Relaxed point defects in BaCd4Al12S21 (Fmm2)

Each is one defect in a periodic cell, named by the atoms that it adds and removes. Nearby atoms may have rearranged, and its site needn't be the most stable one. Unless it was free, the lattice is the bulk crystal's, which may come from another functional.

One Cd vacancy (Al24Ba2Cd7S42), relaxed in r2SCAN+rVV10:
75
Lattice="0 0 -10.1647 -11.1892 0 5.0823 0 14.9687 10.1647" pbc="T T T"
Ba -0.029 0 -10.111
S -1.778 1.751 -7.678
Al -0.034 1.808 -6.33
S -7.696 0 -4.958
S -0.04 0 -4.992
S -3.687 3.734 -4.928
Ba -0.01 7.484 -4.867
Al -5.564 3.71 -3.587
Al -1.83 3.701 -3.535
S -1.785 5.693 -2.555
S -1.785 9.276 -2.555
S -9.376 1.769 -2.527
S -5.523 1.794 -2.474
S -1.776 1.848 -2.333
S -5.484 5.561 -2.35
Cd -7.382 0 -1.665
Al -3.68 1.839 -1.231
Al -7.399 5.612 -1.223
S -7.525 7.484 0.039
S -3.632 0 0.08
S -11.173 3.669 0.126
S -7.414 3.734 0.136
S -3.711 3.71 0.16
S -3.711 11.258 0.16
Cd -2.479 7.484 0.692
Cd -8.805 0 0.87
Cd -5.088 7.484 0.898
Cd -6.038 0 0.963
Al -5.561 3.726 1.525
Al -1.823 3.711 1.494
Al -9.298 3.762 1.466
Al -5.561 11.243 1.525
Al -1.823 11.258 1.494
S -9.317 5.701 2.513
S -9.317 9.268 2.513
S -1.778 13.218 2.487
S -5.546 1.849 2.745
S -9.302 1.877 2.689
S -1.779 5.592 2.707
S -1.779 9.377 2.707
S -5.546 13.119 2.745
S -5.621 5.572 2.761
S -5.621 9.397 2.761
Al -11.145 5.602 3.751
Al -11.145 9.367 3.751
Al -0.034 13.161 3.835
Al -3.687 5.595 3.871
Al -3.687 9.374 3.871
Al -7.432 1.815 3.951
Al -7.432 13.153 3.951
S -11.137 7.484 5.063
S -3.558 7.484 5.114
S -7.441 3.733 5.236
S -11.129 3.8 5.212
S -11.129 11.169 5.212
S -7.441 11.235 5.236
S -3.687 11.235 5.237
Cd -8.61 7.484 5.766
Cd -5.996 7.484 5.977
Al -9.286 3.742 6.598
Al -9.286 11.227 6.598
Al -5.564 11.259 6.578
Al -1.83 11.267 6.629
S -9.376 13.199 7.638
S -5.523 13.175 7.69
S -9.329 5.604 7.82
S -9.329 9.365 7.82
S -5.484 9.407 7.815
S -1.776 13.121 7.831
Al -7.399 9.357 8.942
Al -3.68 13.129 8.934
S -7.414 11.235 10.3
S -11.173 11.3 10.29
Al -9.298 11.206 11.63
S -9.302 13.092 12.853
